Relaxed structures: Fe(110) on MoN(10−10) (δ-MoN structure)

The metal film is strained to fit the substrate, and the learned potential PET-MAD placed it. DFT then relaxed the substrate's upper half and the film's two nearest planes, with the rest of the film rigid.

The substrate's slab alone (32 Mo and 32 N atoms), relaxed in r2SCAN+rVV10:
64
Lattice="0 5.6299 0 -11.4469 0 0 0 0 27.19" pbc="T T F"
N -7.148 4.196 5.5
N -1.424 4.196 5.5
N -7.145 1.383 5.604
N -1.422 1.383 5.604
N -10.011 4.186 5.59
N -4.287 4.186 5.59
Mo -8.536 2.825 6.243
Mo -2.812 2.825 6.243
Mo -8.539 5.578 6.24
Mo -5.752 5.572 6.238
Mo -2.816 5.578 6.24
Mo -0.028 5.572 6.238
Mo -5.762 2.823 6.262
Mo -0.038 2.823 6.262
N -10.011 1.391 6.772
N -4.288 1.391 6.772
N -8.572 4.162 7.829
N -5.728 4.248 7.83
N -2.849 4.162 7.829
N -0.004 4.248 7.83
Mo -9.959 0.009 8.526
Mo -4.236 0.009 8.526
Mo -10.057 2.783 8.55
Mo -4.334 2.783 8.55
Mo -7.216 0.021 8.553
Mo -1.493 0.021 8.553
Mo -7.099 2.792 8.59
Mo -1.375 2.792 8.59
N -5.723 1.276 9.42
N 0 1.276 9.42
N -8.585 1.454 9.421
N -2.862 1.454 9.421
N -10.008 4.232 10.232
N -4.284 4.232 10.232
N -7.155 4.236 10.268
N -1.432 4.236 10.268
Mo -11.429 2.804 11.072
Mo -8.595 2.833 11.13
Mo -5.706 2.804 11.072
Mo -2.872 2.833 11.13
Mo -11.436 5.572 11.133
Mo -5.713 5.572 11.133
Mo -8.594 5.6 11.153
Mo -2.87 5.6 11.153
N -10.023 1.405 11.846
N -7.146 1.405 11.837
N -4.299 1.405 11.846
N -1.423 1.405 11.837
N -8.584 4.235 12.91
N -2.861 4.235 12.91
Mo -10.058 0.043 13.437
Mo -7.111 0.047 13.434
Mo -4.335 0.043 13.437
Mo -1.388 0.047 13.434
Mo -10.053 2.795 13.422
Mo -7.115 2.791 13.409
Mo -4.33 2.795 13.422
Mo -1.392 2.791 13.409
N -8.581 1.447 14.082
N -2.858 1.447 14.082
N -5.724 4.229 14.063
N 0 4.229 14.063
N -5.725 1.418 14.174
N -0.001 1.418 14.174

The strained film alone (48 Fe atoms), relaxed in r2SCAN+rVV10:
48
Lattice="0 5.6299 0 -11.4469 0 0 0 0 27.19" pbc="T T F"
Fe -9.308 0.961 16.337
Fe -5.493 0.961 16.337
Fe -1.677 0.961 16.337
Fe -11.216 2.368 16.337
Fe -7.401 2.368 16.337
Fe -3.585 2.368 16.337
Fe -9.308 3.776 16.337
Fe -5.493 3.776 16.337
Fe -1.677 3.776 16.337
Fe -11.216 5.183 16.337
Fe -7.401 5.183 16.337
Fe -3.585 5.183 16.337
Fe -11.219 0.961 18.386
Fe -7.404 0.961 18.386
Fe -3.588 0.961 18.386
Fe -9.311 2.368 18.386
Fe -5.496 2.368 18.386
Fe -1.68 2.368 18.386
Fe -11.219 3.776 18.386
Fe -7.404 3.776 18.386
Fe -3.588 3.776 18.386
Fe -9.311 5.183 18.386
Fe -5.496 5.183 18.386
Fe -1.68 5.183 18.386
Fe -9.316 0.961 20.445
Fe -5.5 0.961 20.445
Fe -1.685 0.961 20.445
Fe -11.224 2.368 20.445
Fe -7.408 2.368 20.445
Fe -3.593 2.368 20.445
Fe -9.316 3.776 20.445
Fe -5.5 3.776 20.445
Fe -1.685 3.776 20.445
Fe -11.224 5.183 20.445
Fe -7.408 5.183 20.445
Fe -3.593 5.183 20.445
Fe -11.224 0.961 22.464
Fe -7.408 0.961 22.464
Fe -3.593 0.961 22.464
Fe -9.316 2.368 22.464
Fe -5.5 2.368 22.464
Fe -1.685 2.368 22.464
Fe -11.224 3.776 22.464
Fe -7.408 3.776 22.464
Fe -3.593 3.776 22.464
Fe -9.316 5.183 22.464
Fe -5.5 5.183 22.464
Fe -1.685 5.183 22.464
